Relaxed crystal structures

PrOs4B4 (P42/n), relaxed in PBE:
{"group": "P4_2/n", "origin": 2, "cell": {"a": 7.641, "c": 4.003}, "sites": [["Pr", "2b", 0.25, 0.25, 0.75], ["Os", "8g", 0.6042, 0.144, 0.1384], ["B", "8g", 0.5853, 0.0312, 0.6396]]}

PrRe2B6 (Immm), relaxed in PBE:
{"group": "Immm", "cell": {"a": 3.186, "b": 6.829, "c": 8.653}, "sites": [["Pr", "2a", 0, 0, 0], ["Re", "4j", 0.5, 0, 0.3399], ["B", "4h", 0.5, 0.3488, 0], ["B", "8l", 0.5, 0.2588, 0.1915]]}

PrW2B6 (Immm), relaxed in PBE:
{"group": "Immm", "cell": {"a": 3.182, "b": 7.073, "c": 8.601}, "sites": [["Pr", "2a", 0, 0, 0], ["W", "4j", 0.5, 0, 0.3465], ["B", "4h", 0.5, 0.3358, 0], ["B", "8l", 0.5, 0.262, 0.1946]]}

PrRe4B4 (P42/n), relaxed in PBE:
{"group": "P4_2/n", "origin": 2, "cell": {"a": 7.506, "c": 4.232}, "sites": [["Pr", "2b", 0.25, 0.25, 0.75], ["Re", "8g", 0.6161, 0.1266, 0.1167], ["B", "8g", 0.5785, 0.0586, 0.6208]]}

PrOs4B4 (P42/nmc), relaxed in PBE:
{"group": "P4_2/nmc", "origin": 2, "cell": {"a": 5.433, "c": 7.518}, "sites": [["Pr", "2b", 0.75, 0.25, 0.25], ["Os", "8g", 0.25, 0.5048, 0.3844], ["B", "8g", 0.25, 0.0758, 0.0956]]}

PrOs3B2 (P6/mmm), relaxed in PBE:
{"group": "P6/mmm", "cell": {"a": 5.629, "c": 3.047}, "sites": [["Pr", "1a", 0, 0, 0], ["Os", "3g", 0.5, 0, 0.5], ["B", "2c", "1/3", "2/3", 0]]}

TmOs3B2 (P6/mmm), relaxed in PBE:
{"group": "P6/mmm", "cell": {"a": 5.53, "c": 3.024}, "sites": [["Tm", "1a", 0, 0, 0], ["Os", "3g", 0.5, 0, 0.5], ["B", "2c", "1/3", "2/3", 0]]}

PrRe2Os2B4 (P-4), relaxed in PBE:
{"group": "P-4", "cell": {"a": 7.622, "c": 4.063}, "sites": [["Pr", "1b", 0, 0, 0.5], ["Pr", "1c", 0.5, 0.5, 0], ["Re", "4h", 0.3568, 0.893, 0.8823], ["Os", "4h", 0.1468, 0.6068, 0.6209], ["B", "4h", 0.3343, 0.781, 0.3858], ["B", "4h", 0.1669, 0.7149, 0.1175]]}

PrCo4B4 (P42/n), relaxed in PBE:
{"group": "P4_2/n", "origin": 2, "cell": {"a": 7.091, "c": 3.79}, "sites": [["Pr", "2b", 0.25, 0.25, 0.75], ["Co", "8g", 0.6072, 0.1352, 0.144], ["B", "8g", 0.5881, 0.0465, 0.6464]]}

PrOs2B2 (Fddd), relaxed in PBE:
{"group": "Fddd", "origin": 1, "cell": {"a": 6.622, "b": 9.2, "c": 10.085}, "sites": [["Pr", "8a", 0, 0, 0], ["Os", "16g", 0, 0, 0.3637], ["B", "16f", 0, 0.3157, 0]]}
